Relaxed surfaces of BiO2CaCl (R-3m)

Miller indices refer to the conventional cell with roughly a = 3.9 Å, c = 46.2 Å. A slab's termination, or an adsorbate's site, needn't be the most stable one. Unless it was free, the lattice is the bulk crystal's, which may come from another functional.

A (0001) slab (2 Bi, 2 Ca, 2 Cl and 4 O atoms), relaxed in r2SCAN+rVV10:
10
Lattice="3.9331 0 0 -1.9665 3.4061 0 0 0 27.5325" pbc="T T F"
Cl 0 0 7.499
Ca 1.967 1.135 8.977
O 0 2.271 9.94
O 1.967 1.135 11.841
Bi 0 2.271 11.944
Bi 1.967 1.135 15.589
O 0 2.271 15.691
O 1.967 1.135 17.593
Ca 0 2.271 18.556
Cl 0 0 20.033

A (0001) slab (4 Bi, 4 Ca, 4 Cl and 8 O atoms), relaxed in r2SCAN+rVV10 with the first 10 atoms held:
20
Lattice="3.9331 0 0 -1.9665 3.4061 0 0 0 42.9998" pbc="T T F"
Bi 1.967 1.135 15.584
O 0 2.271 15.69
O 1.967 1.135 17.588
Ca 0 2.271 18.55
Cl 0 0 20.023
Cl 0 2.271 22.977
Ca 0 0 24.45
O 1.967 1.135 25.412
O 0 0 27.31
Bi 1.967 1.135 27.416
Cl 0 0 7.499
Ca 1.967 1.135 8.977
O 0 2.271 9.94
O 1.967 1.135 11.841
Bi 0 2.271 11.944
Bi 0 0 31.056
O 1.967 1.135 31.159
O 0 0 33.06
Ca 1.967 1.135 34.023
Cl 0 2.271 35.501
